Relaxed structures: P63/mmc TlInS2(0001) on I41/amd TiO2(101)

6 cells of TlInS2(0001) on 4 of TiO2(101), with [2-1-10] along [010]; the film is strained by +2.6% and −1.5% in the plane and −0.4% along its normal. The learned potential PET-MAD placed the film on the substrate, for up to three pairs of terminations. DFT then relaxed up to 6 Å on each side of the interface, with the rest of the substrate held and the rest of the film rigid, and the same atoms of each slab alone.

The interface (18 In, 96 O, 36 S, 48 Ti and 18 Tl atoms), relaxed in r2SCAN+rVV10:
216
Lattice="3.7853 0 0 0 20.4832 0 0 0 57.6" pbc="T T F"
O 3.781 0.949 6.885
O 1.888 6.07 6.885
O 3.781 11.191 6.885
O 1.888 16.312 6.885
O 1.89 3.062 7.518
O 3.783 8.183 7.518
O 1.89 13.304 7.518
O 3.783 18.425 7.518
Ti 3.782 2.561 7.739
Ti 1.889 7.681 7.739
Ti 3.782 12.802 7.739
Ti 1.889 17.923 7.739
O 3.782 4.516 8.289
Ti 1.884 4.893 8.307
O 1.89 9.637 8.289
Ti 3.777 10.013 8.307
O 3.782 14.757 8.289
Ti 1.884 15.134 8.307
O 1.89 19.878 8.289
Ti 3.777 20.255 8.307
O 3.784 1.625 9.248
O 1.891 6.746 9.248
O 3.784 11.867 9.248
O 1.891 16.988 9.248
O 1.891 4.502 10.346
O 3.784 9.622 10.346
O 1.891 14.743 10.346
O 3.784 19.864 10.346
Ti 0.004 1.138 11.143
Ti 1.897 6.258 11.143
Ti 0.004 11.379 11.143
Ti 1.897 16.5 11.143
O 1.893 1.54 11.269
O 0 6.661 11.269
O 1.893 11.782 11.269
O 0 16.902 11.269
O 0 3.019 11.825
O 1.893 8.14 11.825
O 0 13.26 11.825
O 1.893 18.381 11.825
Ti 1.893 3.386 11.971
Ti 0 8.506 11.971
Ti 1.893 13.627 11.971
Ti 0 18.748 11.971
O 0 0.109 12.704
O 1.893 5.229 12.704
O 0 10.35 12.704
O 1.893 15.471 12.704
O 1.893 3.053 13.875
O 0 8.174 13.875
O 1.893 13.295 13.875
O 0 18.415 13.875
Ti 1.893 4.897 14.609
Ti 0 10.018 14.609
Ti 1.893 15.138 14.609
Ti 0 20.259 14.609
O 1.893 0.143 14.755
O 0 5.264 14.755
O 1.893 10.385 14.755
O 0 15.505 14.755
O 0 1.62 15.342
O 1.893 6.74 15.342
O 0 11.861 15.342
O 1.893 16.982 15.342
Ti 1.893 1.986 15.488
Ti 0 7.107 15.488
Ti 1.893 12.228 15.488
Ti 0 17.349 15.488
O 1.893 3.83 16.221
O 0 8.951 16.221
O 1.893 14.072 16.221
O 0 19.193 16.221
O 1.893 1.654 17.392
O 0 6.775 17.392
O 1.893 11.896 17.392
O 0 17.016 17.392
Ti 1.893 3.498 18.126
Ti 0 8.619 18.126
Ti 1.893 13.739 18.126
Ti 0 18.86 18.126
O 0 3.865 18.272
O 1.893 8.985 18.272
O 0 14.106 18.272
O 1.893 19.227 18.272
O 0 0.221 18.859
O 1.893 5.341 18.859
O 0 10.462 18.859
O 1.893 15.583 18.859
Ti 1.893 0.588 19.005
Ti 0 5.708 19.005
Ti 1.893 10.829 19.005
Ti 0 15.95 19.005
O 1.893 2.431 19.738
O 0 7.552 19.738
O 1.893 12.673 19.738
O 0 17.794 19.738
O 1.893 0.255 20.91
O 0 5.376 20.91
O 1.893 10.497 20.91
O 0 15.617 20.91
Ti 1.893 2.099 21.643
Ti 0 7.219 21.643
Ti 1.893 12.34 21.643
Ti 0 17.461 21.643
O 0 2.447 21.775
O 1.893 7.566 21.782
O 0 12.69 21.78
O 1.893 17.817 21.774
O 1.893 3.934 22.35
O 0 9.054 22.357
O 1.893 14.175 22.36
O 0 19.301 22.352
Ti 0 4.337 22.462
Ti 1.893 9.467 22.472
Ti 0 14.586 22.482
Ti 1.893 19.701 22.461
O 1.893 0.977 23.281
O 0 6.091 23.279
O 1.893 11.213 23.279
O 0 16.343 23.272
O 0 3.84 24.364
O 1.893 8.969 24.378
O 0.001 14.095 24.388
O 1.893 19.211 24.363
Ti 1.894 0.596 25.281
Ti 3.784 5.722 25.266
O 1.892 6.086 25.345
Ti 1.894 10.843 25.295
O 0.001 11.214 25.343
Ti 0.001 15.951 25.297
O 1.894 16.337 25.324
O 0.001 0.957 25.352
Ti 0.001 2.926 25.886
Ti 1.892 8.061 25.903
Ti 0.001 13.172 25.929
Ti 1.894 18.276 25.866
O 1.893 2.413 26.084
O 3.785 7.53 26.094
O 1.894 12.666 26.087
O 0.001 17.786 26.096
O 3.785 4.532 26.727
O 1.893 9.663 26.743
O 0.001 14.803 26.74
O 1.895 19.886 26.734
Tl 0.013 19.595 29.141
Tl 0.023 5.971 29.224
Tl 0.016 12.553 29.181
S 1.909 13.861 31.017
S 1.908 0.282 31.105
S 0.018 3.736 31.125
S 0.017 17.352 31.107
S 1.914 7.12 31.176
S 0.019 10.528 31.158
In 0.017 1.428 32.53
In 1.911 11.652 32.55
In 0.017 15.087 32.479
In 1.909 18.452 32.527
In 1.911 4.805 32.556
In 0.02 8.247 32.597
S 1.91 16.151 33.947
S 1.91 2.523 33.985
S 0.019 5.962 34.031
S 1.912 9.371 34.02
S 0.018 12.833 33.968
S 0.017 19.619 33.983
Tl 1.911 0.287 36.218
Tl 0.018 3.7 36.218
Tl 1.911 7.114 36.218
Tl 0.018 10.528 36.218
Tl 1.911 13.942 36.218
Tl 0.018 17.356 36.218
S 1.91 2.538 38.482
S 0.017 5.952 38.482
S 1.91 9.366 38.482
S 0.017 12.78 38.482
S 1.91 16.194 38.482
S 0.017 19.608 38.482
In 0.016 1.407 39.919
In 1.909 4.82 39.919
In 0.016 8.234 39.919
In 1.909 11.648 39.919
In 0.016 15.062 39.919
In 1.909 18.476 39.919
S 1.907 0.273 41.356
S 0.015 3.687 41.356
S 1.907 7.101 41.356
S 0.015 10.515 41.356
S 1.907 13.929 41.356
S 0.015 17.343 41.356
Tl 1.91 2.522 43.624
Tl 0.017 5.936 43.624
Tl 1.91 9.35 43.624
Tl 0.017 12.764 43.624
Tl 1.91 16.178 43.624
Tl 0.017 19.592 43.624
S 1.908 0.252 45.884
S 0.016 3.715 45.888
S 1.908 7.08 45.884
S 0.016 10.542 45.888
S 1.908 13.908 45.884
S 0.016 17.37 45.888
In 0.018 1.431 47.308
In 1.91 4.802 47.33
In 0.018 8.258 47.308
In 1.91 11.63 47.33
In 0.018 15.086 47.308
In 1.91 18.457 47.33
S 1.912 2.52 48.732
S 1.912 9.347 48.732
S 1.912 16.175 48.732
S 0.017 5.984 48.769
S 0.017 12.812 48.769
S 0.017 19.639 48.769
Tl 1.912 0.351 50.699
Tl 1.912 7.179 50.699
Tl 1.912 14.007 50.699

The strained slab of P63/mmc TlInS2(0001) alone (18 In, 36 S and 18 Tl atoms), relaxed in r2SCAN+rVV10:
72
Lattice="3.7853 0 0 0 20.4832 0 0 0 34.56" pbc="T T F"
Tl 0.021 5.876 6.541
Tl 0.021 12.704 6.541
Tl 0.021 19.531 6.541
S 1.913 0.249 8.42
S 1.913 7.077 8.42
S 1.913 13.905 8.42
S 0.02 3.711 8.465
S 0.02 10.538 8.465
S 0.02 17.366 8.465
In 0.021 1.422 9.876
In 1.913 4.801 9.889
In 0.021 8.249 9.876
In 1.913 11.628 9.889
In 0.021 15.077 9.876
In 1.913 18.456 9.889
S 1.913 2.514 11.314
S 0.02 5.979 11.321
S 1.913 9.342 11.314
S 0.02 12.807 11.321
S 1.913 16.17 11.314
S 0.02 19.634 11.321
Tl 1.915 0.289 13.575
Tl 0.022 3.703 13.575
Tl 1.915 7.117 13.575
Tl 0.022 10.531 13.575
Tl 1.915 13.945 13.575
Tl 0.022 17.359 13.575
S 1.914 2.541 15.84
S 0.021 5.955 15.84
S 1.914 9.369 15.84
S 0.021 12.783 15.84
S 1.914 16.197 15.84
S 0.021 19.611 15.84
In 0.02 1.409 17.277
In 1.913 4.823 17.277
In 0.02 8.237 17.277
In 1.913 11.651 17.277
In 0.02 15.065 17.277
In 1.913 18.479 17.277
S 1.912 0.276 18.713
S 0.019 3.69 18.713
S 1.912 7.104 18.713
S 0.019 10.518 18.713
S 1.912 13.932 18.713
S 0.019 17.346 18.713
Tl 1.914 2.525 20.982
Tl 0.021 5.939 20.982
Tl 1.914 9.353 20.982
Tl 0.021 12.767 20.982
Tl 1.914 16.181 20.982
Tl 0.021 19.594 20.982
S 1.912 0.255 23.242
S 0.02 3.717 23.245
S 1.912 7.083 23.242
S 0.02 10.545 23.245
S 1.912 13.911 23.242
S 0.02 17.373 23.245
In 0.023 1.433 24.666
In 1.915 4.805 24.688
In 0.023 8.261 24.666
In 1.915 11.633 24.688
In 0.023 15.089 24.666
In 1.915 18.46 24.688
S 1.916 2.522 26.09
S 0.021 5.987 26.126
S 1.916 9.35 26.09
S 0.021 12.815 26.126
S 1.916 16.178 26.09
S 0.021 19.642 26.126
Tl 1.916 0.354 28.056
Tl 1.916 7.182 28.056
Tl 1.916 14.01 28.056
